Relaxed crystal structures

SmMo2Fe10 (Immm), relaxed in r2SCAN:
{"group": "Immm", "cell": {"a": 4.847, "b": 8.572, "c": 8.632}, "sites": [["Sm", "2a", 0, 0, 0], ["Mo", "4i", 0, 0, 0.3636], ["Fe", "4g", 0, 0.3554, 0], ["Fe", "4h", 0, 0.2939, 0.5], ["Fe", "4j", 0.5, 0, 0.2325], ["Fe", "8k", 0.25, 0.25, 0.25]]}

Sm2MoMn3Si4 (P-4m2), relaxed in r2SCAN:
{"group": "P-4m2", "cell": {"a": 4.059, "c": 10.657}, "sites": [["Sm", "2g", 0, 0.5, 0.2461], ["Mn", "1a", 0, 0, 0], ["Mn", "1b", 0.5, 0.5, 0], ["Mn", "1c", 0.5, 0.5, 0.5], ["Mo", "1d", 0, 0, 0.5], ["Si", "2g", 0, 0.5, 0.8658], ["Si", "2g", 0, 0.5, 0.6364]]}

Sm2MoMn3Ge4 (P-4m2), relaxed in r2SCAN:
{"group": "P-4m2", "cell": {"a": 4.109, "c": 11.047}, "sites": [["Sm", "2g", 0, 0.5, 0.2476], ["Mn", "1a", 0, 0, 0], ["Mn", "1b", 0.5, 0.5, 0], ["Mn", "1c", 0.5, 0.5, 0.5], ["Mo", "1d", 0, 0, 0.5], ["Ge", "2g", 0, 0.5, 0.8665], ["Ge", "2g", 0, 0.5, 0.6359]]}

SmMoMnGe2 (P4/nmm), relaxed in r2SCAN:
{"group": "P4/nmm", "origin": 2, "cell": {"a": 4.089, "c": 11.19}, "sites": [["Sm", "2c", 0.25, 0.25, 0.2452], ["Mn", "2a", 0.75, 0.25, 0], ["Mo", "2b", 0.75, 0.25, 0.5], ["Ge", "2c", 0.25, 0.25, 0.8689], ["Ge", "2c", 0.25, 0.25, 0.6418]]}

Sm2MoMn3Ge4 (C222), relaxed in r2SCAN:
{"group": "C222", "cell": {"a": 5.822, "b": 11.042, "c": 5.808}, "sites": [["Sm", "4k", 0.25, 0.25, 0.749], ["Mo", "2a", 0, 0, 0], ["Mn", "2b", 0, 0.5, 0], ["Mn", "2c", 0.5, 0, 0.5], ["Mn", "2d", 0, 0, 0.5], ["Ge", "8l", 0.2479, 0.1342, 0.2494]]}

Sm2MoMn3Ge4 (Pm), relaxed in r2SCAN:
{"group": "Pm", "cell": {"a": 4.607, "b": 4.004, "c": 10.477, "beta": 94.91}, "sites": [["Sm", "1a", 0, 0, 0], ["Sm", "1b", 0.389, 0.5, 0.502], ["Mo", "1a", 0.8603, 0, 0.3509], ["Mn", "1a", 0.4466, 0, 0.7496], ["Mn", "1b", 0.5219, 0.5, 0.1456], ["Mn", "1b", 0.9498, 0.5, 0.7527], ["Ge", "1a", 0.3599, 0, 0.2707], ["Ge", "1a", 0.9222, 0, 0.5977], ["Ge", "1b", 0.0181, 0.5, 0.2208], ["Ge", "1b", 0.4768, 0.5, 0.9021]]}

SmMn2Ge2 (P21/m), relaxed in r2SCAN:
{"group": "P2_1/m", "cell": {"a": 4.36, "b": 4.231, "c": 10.317, "beta": 90.9}, "sites": [["Sm", "2e", 0.232, 0.25, 0.2386], ["Mn", "2e", 0.2911, 0.25, 0.8837], ["Mn", "2e", 0.7476, 0.25, 0.5015], ["Ge", "2e", 0.2549, 0.25, 0.6456], ["Ge", "2e", 0.7885, 0.25, 0.9939]]}

Sm2MoMn2FeGe4 (P-4m2), relaxed in r2SCAN:
{"group": "P-4m2", "cell": {"a": 4.08, "c": 11.03}, "sites": [["Sm", "2g", 0, 0.5, 0.2506], ["Mn", "1a", 0, 0, 0], ["Mn", "1b", 0.5, 0.5, 0], ["Fe", "1c", 0.5, 0.5, 0.5], ["Mo", "1d", 0, 0, 0.5], ["Ge", "2g", 0, 0.5, 0.8645], ["Ge", "2g", 0, 0.5, 0.6327]]}
